Relaxed crystal structures

La4O4Se2S (Amm2), relaxed in r2SCAN:
{"group": "Amm2", "cell": {"a": 8.491, "b": 4.081, "c": 13.146}, "sites": [["La", "2a", 0, 0, 0], ["La", "2b", 0.5, 0, 0.0249], ["La", "4c", 0.2326, 0, 0.6912], ["O", "2a", 0, 0, 0.5888], ["O", "2b", 0.5, 0, 0.623], ["O", "4c", 0.2416, 0, 0.0947], ["Se", "4c", 0.3541, 0, 0.3633], ["S", "2a", 0, 0, 0.3149]]}

La2SbS5 (Pbam), relaxed in r2SCAN:
{"group": "Pbam", "cell": {"a": 7.806, "b": 11.427, "c": 4.126}, "sites": [["La", "4g", 0.069, 0.3312, 0], ["Sb", "2b", 0, 0, 0.5], ["S", "2d", 0, 0.5, 0.5], ["S", "4g", 0.1883, 0.0685, 0], ["S", "4h", 0.15, 0.7943, 0.5]]}

La2SbS5 (P-1), relaxed in r2SCAN:
{"group": "P-1", "cell": {"a": 4.355, "b": 3.944, "c": 24.275, "alpha": 90.89, "beta": 86.87, "gamma": 89.04}, "sites": [["S", "2i", 0.7034, 0.3632, -0.0061], ["La", "2i", 0.3051, 0.1913, 0.0982], ["S", "2i", 0.7962, 0.7093, 0.1247], ["S", "2i", 0.2698, 0.2182, 0.2183], ["La", "2i", 0.7672, 0.7239, 0.2469], ["S", "2i", 0.6535, 0.2351, 0.3313], ["Sb", "2i", 0.7491, 0.2468, 0.4288], ["S", "2i", 0.1145, 0.7402, 0.4312]]}

La4O4S3 (Amm2), relaxed in r2SCAN:
{"group": "Amm2", "cell": {"a": 8.47, "b": 4.037, "c": 12.912}, "sites": [["La", "2a", 0, 0, 0], ["La", "2b", 0.5, 0, 0.0188], ["La", "4c", 0.2348, 0, 0.6938], ["O", "2a", 0, 0, 0.592], ["O", "2b", 0.5, 0, 0.6207], ["O", "4c", 0.2435, 0, 0.0923], ["S", "2a", 0, 0, 0.3159], ["S", "4c", 0.3729, 0, 0.3574]]}
